Relaxed structures: TiAl3

Biaxial strain was applied to TiAl3 in the (001) plane. Positive strain is tensile. The atoms and the rest of the lattice relaxed, so that the only stress is the imposed one.

TiAl3 (Pm-3m), relaxed in WC (Quantum ESPRESSO):
{"group": "Pm-3m", "cell": {"a": 3.948}, "sites": [["Al", "3c", 0, 0.5, 0.5], ["Ti", "1a", 0, 0, 0]]}

TiAl3 (Pm-3m), relaxed in rSCAN (GPAW):
{"group": "Pm-3m", "cell": {"a": 3.956}, "sites": [["Al", "3c", 0, 0.5, 0.5], ["Ti", "1a", 0, 0, 0]]}

TiAl3 (Pm-3m), -1.5% biaxial strain in the (001) plane, relaxed in r2SCAN (VASP):
{"group": "P4/mmm", "cell": {"a": 3.894, "c": 3.991}, "sites": [["Al", "1c", 0.5, 0.5, 0], ["Al", "2e", 0, 0.5, 0.5], ["Ti", "1a", 0, 0, 0]]}

TiAl3 (Pm-3m), -1.5% biaxial strain in the (001) plane, relaxed in PBEsol (GPAW):
{"group": "P4/mmm", "cell": {"a": 3.893, "c": 3.992}, "sites": [["Al", "1c", 0.5, 0.5, 0], ["Al", "2e", 0, 0.5, 0.5], ["Ti", "1a", 0, 0, 0]]}

TiAl3 (Pm-3m), -1.5% biaxial strain in the (001) plane, relaxed in WC (Quantum ESPRESSO):
{"group": "P4/mmm", "cell": {"a": 3.889, "c": 3.988}, "sites": [["Al", "1c", 0.5, 0.5, 0], ["Al", "2e", 0, 0.5, 0.5], ["Ti", "1a", 0, 0, 0]]}

TiAl3 (Pm-3m), -1.5% biaxial strain in the (001) plane, relaxed in rSCAN (GPAW):
{"group": "P4/mmm", "cell": {"a": 3.897, "c": 3.993}, "sites": [["Al", "1c", 0.5, 0.5, 0], ["Al", "2e", 0, 0.5, 0.5], ["Ti", "1a", 0, 0, 0]]}

TiAl3 (Pm-3m), -0.75% biaxial strain in the (001) plane, relaxed in r2SCAN (VASP):
{"group": "P4/mmm", "cell": {"a": 3.924, "c": 3.972}, "sites": [["Al", "1c", 0.5, 0.5, 0], ["Al", "2e", 0, 0.5, 0.5], ["Ti", "1a", 0, 0, 0]]}

TiAl3 (Pm-3m), -0.75% biaxial strain in the (001) plane, relaxed in PBEsol (GPAW):
{"group": "P4/mmm", "cell": {"a": 3.922, "c": 3.972}, "sites": [["Al", "1c", 0.5, 0.5, 0], ["Al", "2e", 0, 0.5, 0.5], ["Ti", "1a", 0, 0, 0]]}

TiAl3 (Pm-3m), -0.75% biaxial strain in the (001) plane, relaxed in WC (Quantum ESPRESSO):
{"group": "P4/mmm", "cell": {"a": 3.918, "c": 3.967}, "sites": [["Al", "1c", 0.5, 0.5, 0], ["Al", "2e", 0, 0.5, 0.5], ["Ti", "1a", 0, 0, 0]]}

TiAl3 (Pm-3m), -0.75% biaxial strain in the (001) plane, relaxed in rSCAN (GPAW):
{"group": "P4/mmm", "cell": {"a": 3.926, "c": 3.974}, "sites": [["Al", "1c", 0.5, 0.5, 0], ["Al", "2e", 0, 0.5, 0.5], ["Ti", "1a", 0, 0, 0]]}

TiAl3 (Pm-3m), +0.75% biaxial strain in the (001) plane, relaxed in r2SCAN (VASP):
{"group": "P4/mmm", "cell": {"a": 3.983, "c": 3.936}, "sites": [["Al", "1c", 0.5, 0.5, 0], ["Al", "2e", 0, 0.5, 0.5], ["Ti", "1a", 0, 0, 0]]}

TiAl3 (Pm-3m), +0.75% biaxial strain in the (001) plane, relaxed in PBEsol (GPAW):
{"group": "P4/mmm", "cell": {"a": 3.982, "c": 3.932}, "sites": [["Al", "1c", 0.5, 0.5, 0], ["Al", "2e", 0, 0.5, 0.5], ["Ti", "1a", 0, 0, 0]]}

TiAl3 (Pm-3m), +0.75% biaxial strain in the (001) plane, relaxed in WC (Quantum ESPRESSO):
{"group": "P4/mmm", "cell": {"a": 3.978, "c": 3.929}, "sites": [["Al", "1c", 0.5, 0.5, 0], ["Al", "2e", 0, 0.5, 0.5], ["Ti", "1a", 0, 0, 0]]}

TiAl3 (Pm-3m), +0.75% biaxial strain in the (001) plane, relaxed in rSCAN (GPAW):
{"group": "P4/mmm", "cell": {"a": 3.986, "c": 3.938}, "sites": [["Al", "1c", 0.5, 0.5, 0], ["Al", "2e", 0, 0.5, 0.5], ["Ti", "1a", 0, 0, 0]]}

TiAl3 (Pm-3m), +1.5% biaxial strain in the (001) plane, relaxed in r2SCAN (VASP):
{"group": "P4/mmm", "cell": {"a": 4.013, "c": 3.917}, "sites": [["Al", "1c", 0.5, 0.5, 0], ["Al", "2e", 0, 0.5, 0.5], ["Ti", "1a", 0, 0, 0]]}

TiAl3 (Pm-3m), +1.5% biaxial strain in the (001) plane, relaxed in PBEsol (GPAW):
{"group": "P4/mmm", "cell": {"a": 4.011, "c": 3.912}, "sites": [["Al", "1c", 0.5, 0.5, 0], ["Al", "2e", 0, 0.5, 0.5], ["Ti", "1a", 0, 0, 0]]}

TiAl3 (Pm-3m), +1.5% biaxial strain in the (001) plane, relaxed in WC (Quantum ESPRESSO):
{"group": "P4/mmm", "cell": {"a": 4.007, "c": 3.909}, "sites": [["Al", "1c", 0.5, 0.5, 0], ["Al", "2e", 0, 0.5, 0.5], ["Ti", "1a", 0, 0, 0]]}

TiAl3 (Pm-3m), +1.5% biaxial strain in the (001) plane, relaxed in rSCAN (GPAW):
{"group": "P4/mmm", "cell": {"a": 4.015, "c": 3.92}, "sites": [["Al", "1c", 0.5, 0.5, 0], ["Al", "2e", 0, 0.5, 0.5], ["Ti", "1a", 0, 0, 0]]}

TiAl3 (Pm-3m), +1.5% biaxial strain in the (001) plane, other dimensions held, relaxed in r2SCAN (VASP):
{"group": "P4/mmm", "cell": {"a": 4.013, "c": 3.954}, "sites": [["Al", "1c", 0.5, 0.5, 0], ["Al", "2e", 0, 0.5, 0.5], ["Ti", "1a", 0, 0, 0]]}

TiAl3 (Pm-3m), +1.5% biaxial strain in the (001) plane, other dimensions held, relaxed in PBEsol (GPAW):
{"group": "P4/mmm", "cell": {"a": 4.011, "c": 3.952}, "sites": [["Al", "1c", 0.5, 0.5, 0], ["Al", "2e", 0, 0.5, 0.5], ["Ti", "1a", 0, 0, 0]]}

TiAl3 (Pm-3m), +1.5% biaxial strain in the (001) plane, other dimensions held, relaxed in WC (Quantum ESPRESSO):
{"group": "P4/mmm", "cell": {"a": 4.007, "c": 3.948}, "sites": [["Al", "1c", 0.5, 0.5, 0], ["Al", "2e", 0, 0.5, 0.5], ["Ti", "1a", 0, 0, 0]]}

TiAl3 (Pm-3m), +1.5% biaxial strain in the (001) plane, other dimensions held, relaxed in rSCAN (GPAW):
{"group": "P4/mmm", "cell": {"a": 4.015, "c": 3.956}, "sites": [["Al", "1c", 0.5, 0.5, 0], ["Al", "2e", 0, 0.5, 0.5], ["Ti", "1a", 0, 0, 0]]}
